Relaxed structures from a DFT study of these cases:
- tricarbonyl(trimethylenemethane)ruthenium adsorbed on a full inhibitor layer of trimethoxy(propyl)silane (bound by Si(nPr)(OMe)3 → SiC6H15O3* + ½ H2; 1.8 per nm²) on bare Pt(111)
- the reaction Ru(tmm)(CO)3 → Ru(tmm)(CO)2* + CO* (Ru(tmm)(CO)3 = tricarbonyl(trimethylenemethane)ruthenium) at a full inhibitor layer of trimethoxy(propyl)silane (bound by Si(nPr)(OMe)3 → SiC6H15O3* + ½ H2; 1.8 per nm²) on bare Pt(111)
- the reaction Ru(tmm)(CO)3 → C7H5O3Ru* + H* (by C-H scission; Ru(tmm)(CO)3 = tricarbonyl(trimethylenemethane)ruthenium) at a full inhibitor layer of trimethoxy(propyl)silane (bound by Si(nPr)(OMe)3 → SiC6H15O3* + ½ H2; 1.8 per nm²) on bare Pt(111)
- the reaction [C6H15O3Si]* + Ru(tmm)(CO)3 → [C6H15O3Si]Ru(tmm)(CO)2* + CO (Ru(tmm)(CO)3 = tricarbonyl(trimethylenemethane)ruthenium) at a full inhibitor layer of trimethoxy(propyl)silane (bound by Si(nPr)(OMe)3 → SiC6H15O3* + ½ H2; 1.8 per nm²) on bare Pt(111)
- tricarbonyl(trimethylenemethane)ruthenium adsorbed on a full inhibitor layer of trimethoxy(propyl)silane (bound by Si(nPr)(OMe)3 → SiC6H15O3* + ½ H2; 1.8 per nm²), less one molecule per cell, on bare Pt(111)
- the reaction Ru(tmm)(CO)3 → Ru(tmm)(CO)2* + CO* (Ru(tmm)(CO)3 = tricarbonyl(trimethylenemethane)ruthenium) at a full inhibitor layer of trimethoxy(propyl)silane (bound by Si(nPr)(OMe)3 → SiC6H15O3* + ½ H2; 1.8 per nm²), less one molecule per cell, on bare Pt(111)

They can include metastable forms and reference structures, such as a clean host or a free molecule. Learned potentials proposed many of the starting structures, and made any amorphous part.

A slab (C19H36O9Pt100RuSi2), relaxed in r2SCAN+rVV10 with the first 50 atoms held:
167
Lattice="13.878 0 0 -6.939 12.0187 0 0 0 25" pbc="T T F"
Pt 0 1.602 6
Pt 2.776 1.602 6
Pt 5.551 1.602 6
Pt 8.327 1.602 6
Pt 11.102 1.602 6
Pt -1.388 4.006 6
Pt 1.388 4.006 6
Pt 4.163 4.006 6
Pt 6.939 4.006 6
Pt 9.715 4.006 6
Pt -2.776 6.41 6
Pt 0 6.41 6
Pt 2.776 6.41 6
Pt 5.551 6.41 6
Pt 8.327 6.41 6
Pt -4.163 8.814 6
Pt -1.388 8.814 6
Pt 1.388 8.814 6
Pt 4.163 8.814 6
Pt 6.939 8.814 6
Pt -5.551 11.217 6
Pt -2.776 11.217 6
Pt 0 11.217 6
Pt 2.776 11.217 6
Pt 5.551 11.217 6
Pt 1.388 0.801 8.266
Pt 4.163 0.801 8.266
Pt 6.939 0.801 8.266
Pt 9.715 0.801 8.266
Pt 12.49 0.801 8.266
Pt 0 3.205 8.266
Pt 2.776 3.205 8.266
Pt 5.551 3.205 8.266
Pt 8.327 3.205 8.266
Pt 11.102 3.205 8.266
Pt -1.388 5.609 8.266
Pt 1.388 5.609 8.266
Pt 4.163 5.609 8.266
Pt 6.939 5.609 8.266
Pt 9.715 5.609 8.266
Pt -2.776 8.012 8.266
Pt 0 8.012 8.266
Pt 2.776 8.012 8.266
Pt 5.551 8.012 8.266
Pt 8.327 8.012 8.266
Pt -4.163 10.416 8.266
Pt -1.388 10.416 8.266
Pt 1.388 10.416 8.266
Pt 4.163 10.416 8.266
Pt 6.939 10.416 8.266
Pt 2.814 0.016 10.536
Pt 1.419 2.378 10.526
Pt 6.932 2.393 10.485
Pt 9.758 2.369 10.528
Pt 12.482 2.356 10.549
Pt -2.757 4.804 10.531
Pt 0.002 4.784 10.5
Pt 2.777 4.821 10.495
Pt 5.538 4.814 10.5
Pt 8.354 4.785 10.484
Pt -4.13 7.192 10.538
Pt 6.96 7.193 10.491
Pt -5.526 9.604 10.487
Pt -2.754 9.615 10.493
Pt 2.775 9.563 10.541
Pt 5.545 9.589 10.518
Pt -6.913 12.002 10.479
Pt 1.366 11.997 10.481
Pt 4.168 12.001 10.531
Pt 4.163 2.399 10.556
Pt -1.401 7.179 10.563
Pt 1.362 7.205 10.551
Pt 4.167 7.249 10.576
Pt 0.013 9.594 10.557
Pt -1.362 12.009 10.564
Pt 8.323 1.592 12.727
Pt 6.964 4.004 12.737
Pt 2.682 11.159 12.676
Pt 5.724 11.172 12.723
Pt 0.054 1.574 12.768
Pt 5.564 1.6 12.829
Pt -1.384 3.935 12.766
Pt 9.73 3.941 12.759
Pt 1.39 3.983 12.761
Pt 4.169 4.032 12.794
Pt -0.006 6.366 12.83
Pt 2.795 6.39 12.794
Pt 5.578 6.406 12.794
Pt 8.326 6.383 12.769
Pt -4.131 8.797 12.782
Pt -1.406 8.769 12.789
Pt 7.022 8.77 12.774
Pt -5.469 11.193 12.775
Pt -2.756 11.175 12.81
Pt 1.39 8.754 12.939
Pt -0.008 11.198 12.939
Pt 2.815 1.587 13.005
Pt -2.808 6.356 13.004
Pt 11.11 1.5 13.077
Pt 4.236 8.825 13.057
Ru 4.194 11.177 14.779
H 8.628 6.118 14.94
C -3.09 5.994 15.044
C 1.34 8.894 15.025
C 4.419 9.139 15.032
C 0.213 11.097 15.012
C 10.821 1.163 15.058
C 2.758 1.523 15.096
H 10.826 4.892 15.079
H 0.613 1.369 15.155
O 5.639 1.927 15.224
H -4.282 8.544 15.217
H 0.353 8.478 15.231
H 2.904 0.459 15.334
H 1.204 3.011 15.328
O -0.254 5.96 15.312
H -0.705 10.557 15.269
H 7.148 0.082 15.423
H 7.695 2.038 15.351
H 6.88 3.605 15.366
O 3.968 4.079 15.443
H 1.748 5.554 15.38
H 2.136 8.29 15.448
C 1.387 10.305 15.387
H 5.411 5.565 15.492
C 1.397 1.977 15.637
C 9.443 6.416 15.643
C 6.822 2.573 15.732
Si 4.171 2.495 15.785
O 10.567 1.939 15.904
O 4.607 8.377 15.907
Si -1.631 6.542 16.029
C 9.253 7.877 16.021
C 4.581 5.193 16.101
C 0.933 5.737 16.084
C 5.527 11.274 16.065
H 3.844 5.99 16.183
H 8.198 8.095 16.199
O -1.508 8.152 16.224
C 2.432 10.842 16.185
H 9.265 5.786 16.528
H 2.236 11.817 16.623
H 0.807 4.861 16.725
H 1.168 6.605 16.705
H 6.816 2.56 16.824
O 6.402 11.288 16.815
H -1.449 3.934 16.905
H -4.067 8.135 16.924
H 2.894 10.131 16.864
H 4.934 4.91 17.095
C 1.237 1.849 17.154
H 0.199 2.042 17.434
O 4.32 2.432 17.419
C -1.459 8.9 17.429
H -2.168 9.729 17.352
H 1.475 0.837 17.487
O -1.706 5.917 17.543
H 5.415 0.659 17.566
H -0.453 9.309 17.563
H 1.878 2.55 17.689
C -1.85 4.513 17.744
H 10.974 4.252 17.862
C 4.66 1.239 18.109
H 3.775 0.613 18.254
H -1.712 8.284 18.293
H -1.311 4.239 18.652
H 5.061 1.511 19.086

A slab (C19H36O9Pt100RuSi2), relaxed in r2SCAN+rVV10 with the first 50 atoms held:
167
Lattice="13.878 0 0 -6.939 12.0187 0 0 0 25" pbc="T T F"
Pt 0 1.602 6
Pt 2.776 1.602 6
Pt 5.551 1.602 6
Pt 8.327 1.602 6
Pt 11.102 1.602 6
Pt -1.388 4.006 6
Pt 1.388 4.006 6
Pt 4.163 4.006 6
Pt 6.939 4.006 6
Pt 9.715 4.006 6
Pt -2.776 6.41 6
Pt 0 6.41 6
Pt 2.776 6.41 6
Pt 5.551 6.41 6
Pt 8.327 6.41 6
Pt -4.163 8.814 6
Pt -1.388 8.814 6
Pt 1.388 8.814 6
Pt 4.163 8.814 6
Pt 6.939 8.814 6
Pt -5.551 11.217 6
Pt -2.776 11.217 6
Pt 0 11.217 6
Pt 2.776 11.217 6
Pt 5.551 11.217 6
Pt 1.388 0.801 8.266
Pt 4.163 0.801 8.266
Pt 6.939 0.801 8.266
Pt 9.715 0.801 8.266
Pt 12.49 0.801 8.266
Pt 0 3.205 8.266
Pt 2.776 3.205 8.266
Pt 5.551 3.205 8.266
Pt 8.327 3.205 8.266
Pt 11.102 3.205 8.266
Pt -1.388 5.609 8.266
Pt 1.388 5.609 8.266
Pt 4.163 5.609 8.266
Pt 6.939 5.609 8.266
Pt 9.715 5.609 8.266
Pt -2.776 8.012 8.266
Pt 0 8.012 8.266
Pt 2.776 8.012 8.266
Pt 5.551 8.012 8.266
Pt 8.327 8.012 8.266
Pt -4.163 10.416 8.266
Pt -1.388 10.416 8.266
Pt 1.388 10.416 8.266
Pt 4.163 10.416 8.266
Pt 6.939 10.416 8.266
Pt 2.815 0.019 10.534
Pt 1.419 2.378 10.527
Pt 6.933 2.392 10.486
Pt 9.756 2.37 10.53
Pt 12.48 2.357 10.549
Pt -2.758 4.804 10.532
Pt 0.002 4.784 10.498
Pt 2.781 4.821 10.5
Pt 5.537 4.811 10.504
Pt 8.353 4.785 10.484
Pt -4.129 7.192 10.539
Pt 1.362 7.206 10.546
Pt 6.962 7.194 10.488
Pt -5.525 9.606 10.487
Pt -2.754 9.614 10.493
Pt 2.776 9.565 10.542
Pt 5.546 9.59 10.52
Pt -6.914 12.003 10.479
Pt 1.365 11.998 10.482
Pt 4.167 12.001 10.532
Pt 4.162 2.403 10.56
Pt -1.402 7.178 10.563
Pt 4.169 7.251 10.573
Pt 0.014 9.594 10.557
Pt -1.362 12.007 10.557
Pt 8.323 1.592 12.734
Pt 6.97 4 12.741
Pt 2.68 11.16 12.676
Pt 5.726 11.173 12.728
Pt 0.052 1.576 12.768
Pt 5.569 1.595 12.82
Pt -1.385 3.937 12.767
Pt 9.731 3.942 12.761
Pt 1.385 3.984 12.757
Pt 4.174 4.036 12.809
Pt -0.004 6.367 12.828
Pt 2.792 6.4 12.786
Pt 5.585 6.414 12.783
Pt 8.328 6.383 12.768
Pt -4.13 8.798 12.782
Pt -1.406 8.768 12.788
Pt 7.024 8.773 12.773
Pt -5.468 11.194 12.773
Pt -2.754 11.176 12.806
Pt 1.388 8.756 12.938
Pt -0.01 11.194 12.94
Pt 2.817 1.583 13.004
Pt -2.805 6.357 13.009
Pt 11.109 1.5 13.078
Pt 4.238 8.827 13.063
Ru 4.19 11.179 14.783
H 8.629 6.14 14.96
C 1.341 8.888 15.026
C 4.421 9.145 15.038
C 0.201 11.083 15.014
C 10.819 1.164 15.061
C 2.772 1.521 15.097
H 10.807 4.902 15.085
C -3.091 6.005 15.051
H 0.632 1.318 15.153
H 0.359 8.462 15.234
H -4.271 8.564 15.183
H 2.948 0.462 15.338
O 5.641 1.903 15.283
H 1.181 2.971 15.345
O 4.014 4.089 15.255
O -0.258 5.922 15.328
H -0.714 10.535 15.267
H 7.126 0.066 15.428
H 7.696 2.029 15.37
H 6.873 3.589 15.43
H 1.704 5.367 15.386
H 2.144 8.291 15.446
C 1.379 10.3 15.387
C 1.401 1.94 15.643
H 5.503 5.502 15.601
H 3.842 6.096 15.619
C 9.449 6.445 15.651
Si 4.174 2.53 15.752
C 6.827 2.551 15.777
O 10.565 1.942 15.906
C 4.483 5.271 15.921
O 4.613 8.386 15.915
Si -1.627 6.518 16.046
C 9.271 7.914 16.006
C 0.928 5.673 16.09
C 5.508 11.271 16.083
H 8.219 8.141 16.192
C 2.423 10.843 16.183
O -1.487 8.124 16.265
H 9.276 5.833 16.55
H 1.251 6.571 16.624
H 2.222 11.819 16.617
H 0.755 4.871 16.812
O 6.373 11.273 16.844
H 6.846 2.519 16.87
H -1.436 3.892 16.915
H -4.034 8.189 16.893
H 2.887 10.137 16.865
H 4.443 5.129 17.002
C 1.242 1.79 17.157
H 0.197 1.94 17.437
O 4.263 2.649 17.384
H 1.519 0.786 17.481
C -1.363 8.846 17.48
H -2.065 9.683 17.46
O -1.719 5.872 17.552
H -0.346 9.242 17.567
H 5.183 0.795 17.686
H 1.853 2.514 17.7
C -1.893 4.468 17.728
H 10.922 4.214 17.762
C 4.601 1.553 18.222
H -1.577 8.214 18.344
H 3.695 1.087 18.616
H -1.427 4.18 18.67
H 5.197 1.927 19.056

A slab (C19H36O9Pt100RuSi2), relaxed in r2SCAN+rVV10 with the first 50 atoms held:
167
Lattice="13.878 0 0 -6.939 12.0187 0 0 0 25" pbc="T T F"
Pt 0 1.602 6
Pt 2.776 1.602 6
Pt 5.551 1.602 6
Pt 8.327 1.602 6
Pt 11.102 1.602 6
Pt -1.388 4.006 6
Pt 1.388 4.006 6
Pt 4.163 4.006 6
Pt 6.939 4.006 6
Pt 9.715 4.006 6
Pt -2.776 6.41 6
Pt 0 6.41 6
Pt 2.776 6.41 6
Pt 5.551 6.41 6
Pt 8.327 6.41 6
Pt -4.163 8.814 6
Pt -1.388 8.814 6
Pt 1.388 8.814 6
Pt 4.163 8.814 6
Pt 6.939 8.814 6
Pt -5.551 11.217 6
Pt -2.776 11.217 6
Pt 0 11.217 6
Pt 2.776 11.217 6
Pt 5.551 11.217 6
Pt 1.388 0.801 8.266
Pt 4.163 0.801 8.266
Pt 6.939 0.801 8.266
Pt 9.715 0.801 8.266
Pt 12.49 0.801 8.266
Pt 0 3.205 8.266
Pt 2.776 3.205 8.266
Pt 5.551 3.205 8.266
Pt 8.327 3.205 8.266
Pt 11.102 3.205 8.266
Pt -1.388 5.609 8.266
Pt 1.388 5.609 8.266
Pt 4.163 5.609 8.266
Pt 6.939 5.609 8.266
Pt 9.715 5.609 8.266
Pt -2.776 8.012 8.266
Pt 0 8.012 8.266
Pt 2.776 8.012 8.266
Pt 5.551 8.012 8.266
Pt 8.327 8.012 8.266
Pt -4.163 10.416 8.266
Pt -1.388 10.416 8.266
Pt 1.388 10.416 8.266
Pt 4.163 10.416 8.266
Pt 6.939 10.416 8.266
Pt 2.797 0.003 10.535
Pt 11.1 0.021 10.538
Pt 1.417 2.374 10.527
Pt 6.924 2.382 10.488
Pt 9.735 2.393 10.511
Pt 12.491 2.383 10.524
Pt 0.005 4.792 10.494
Pt 2.778 4.816 10.488
Pt 5.546 4.801 10.488
Pt 8.372 4.773 10.527
Pt -4.132 7.186 10.544
Pt 1.372 7.211 10.545
Pt 4.176 7.239 10.548
Pt 6.966 7.186 10.492
Pt -5.54 9.601 10.484
Pt -2.759 9.608 10.491
Pt 5.536 9.613 10.53
Pt 1.376 11.983 10.496
Pt 6.943 12 10.489
Pt 4.158 2.378 10.552
Pt -2.767 4.804 10.564
Pt -1.403 7.176 10.557
Pt 0.021 9.59 10.555
Pt 2.785 9.579 10.557
Pt -1.362 11.997 10.566
Pt 8.289 1.552 12.715
Pt 6.929 3.996 12.737
Pt 2.736 11.181 12.727
Pt 0.034 1.576 12.766
Pt 5.537 1.58 12.833
Pt -1.337 3.985 12.767
Pt 1.404 3.982 12.764
Pt 4.155 4.007 12.781
Pt -0.005 6.376 12.823
Pt 2.8 6.368 12.788
Pt 5.577 6.373 12.787
Pt 8.325 6.37 12.785
Pt -4.163 8.803 12.771
Pt -1.403 8.778 12.78
Pt 6.979 8.778 12.761
Pt -5.532 11.187 12.766
Pt -2.778 11.165 12.8
Pt 5.621 11.222 12.785
Pt 9.703 3.945 12.903
Pt 1.412 8.745 12.941
Pt 0.005 11.17 12.937
Pt 11.119 1.537 12.996
Pt 2.79 1.568 12.997
Pt -2.803 6.399 13.032
Pt 4.228 8.749 12.983
C 10.306 2.714 14.36
Ru 4.132 10.782 14.886
H 8.671 6.336 15.043
C 1.341 8.829 15.029
C 0.183 11.019 15.01
H 0.552 1.311 15.147
C 2.703 1.435 15.081
C -3.053 6.175 15.096
H -4.206 8.758 15.084
C 4.546 8.958 15.084
O 5.589 1.875 15.168
H 10.799 5.081 15.178
H 0.365 8.385 15.213
H -0.73 10.458 15.241
H 2.822 0.361 15.286
H 1.174 2.943 15.338
H 6.865 3.523 15.339
O -0.221 5.996 15.346
H 7.641 1.934 15.351
H 1.774 5.532 15.375
H 2.154 8.242 15.447
C 1.353 10.235 15.406
H 0.157 12.015 15.441
O 10.203 2.709 15.536
C 1.349 1.902 15.631
H 5.315 5.432 15.629
C 6.775 2.493 15.705
O 3.871 3.951 15.661
C 9.506 6.675 15.695
Si 4.122 2.355 15.825
O 4.851 8.056 15.779
C -4.525 8.164 15.959
C 0.97 5.71 16.092
Si -1.569 6.594 16.103
H 8.31 8.418 16.158
C 2.376 10.771 16.23
C 4.573 5.011 16.313
C 5.244 11.21 16.285
O -1.418 8.185 16.417
H 3.86 5.796 16.558
H 9.35 6.126 16.637
H 2.215 11.781 16.604
H 0.83 4.815 16.702
H 1.237 6.547 16.743
H 6.737 2.483 16.797
H -1.385 3.928 16.843
H -3.914 8.494 16.801
H 2.766 10.079 16.974
C 1.198 1.757 17.147
H 5.055 4.66 17.228
O 5.973 11.449 17.151
H 0.168 1.968 17.438
O 4.323 2.092 17.433
H 5.582 0.429 17.503
H 1.418 0.737 17.467
O -1.662 5.875 17.573
C -1.038 8.794 17.642
H 0.01 9.105 17.594
H 1.86 2.437 17.686
C -1.811 4.463 17.7
H 3.856 0.09 17.765
H 11.011 4.198 17.772
H -1.657 9.681 17.791
C 4.657 0.813 17.951
H -1.174 8.113 18.484
H -1.296 4.144 18.607
H 4.799 0.908 19.027
